Relaxed point defects in MgTl2O4 (P4122)

Each is one defect in a periodic cell, named by the atoms that it adds and removes. Nearby atoms may have rearranged, and its site needn't be the most stable one. Unless it was free, the lattice is the bulk crystal's, which may come from another functional.

One interstitial Cu atom (CuMg8O32Tl16), relaxed in r2SCAN with the lattice free:
57
Lattice="6.521 -6.521 0.0277 6.5023 0.0206 -9.1874 13.0066 13.0852 -18.4025" pbc="T T T"
Mg 24.372 6.582 -25.369
Tl 21.143 8.199 -24.127
O 17.971 10.071 -23.042
Tl 16.371 11.769 -22.913
O 21.089 6.521 -22.769
Tl 17.923 8.187 -21.852
O 19.678 5.031 -20.888
Tl 21.099 3.305 -20.713
Mg 21.062 6.582 -20.656
O 16.06 8.099 -20.691
O 16.082 11.591 -20.685
Tl 17.963 4.958 -19.58
O 14.54 6.663 -18.557
O 18.033 3.118 -18.381
Mg 13.024 8.097 -18.411
Tl 16.259 8.095 -18.418
O 14.559 9.624 -18.445
O 17.965 6.653 -18.252
Tl 14.629 4.958 -17.214
O 12.963 8.124 -16.297
Tl 11.69 9.927 -16.181
O 16.614 1.667 -16.081
Mg 11.509 6.62 -16.068
O 16.512 5.006 -16.025
O 12.908 5.059 -15.907
Tl 13.962 0.979 -14.926
Cu 15.696 2.712 -14.926
O 11.521 6.445 -13.972
O 11.553 3.485 -13.834
O 14.65 3.63 -13.771
Mg 13.082 5.046 -13.811
Tl 9.84 4.972 -13.749
O 14.56 -0.263 -13.436
Tl 11.418 1.707 -12.543
O 13.114 -1.542 -11.6
O 9.569 4.975 -11.495
Tl 14.556 -3.247 -11.433
Mg 14.563 -0.016 -11.403
O 9.564 1.573 -11.434
O 13.173 1.55 -11.296
Tl 11.418 -1.543 -10.271
O 8.031 0.169 -9.368
Mg 12.986 -4.962 -9.234
O 11.456 -3.435 -9.169
O 8.038 3.074 -9.188
Tl 9.766 1.592 -9.138
O 11.492 0.171 -8.963
Tl 8.189 -1.586 -8.121
O 6.218 1.556 -7.228
O 9.958 -4.937 -6.917
Tl 4.932 3.357 -6.942
O 9.966 -1.451 -6.83
O 6.519 -1.35 -6.669
O 5.151 0.017 -4.807
O 8.086 -3.065 -4.532
Mg 6.52 -1.658 -4.483
O 6.621 -4.987 -2.106
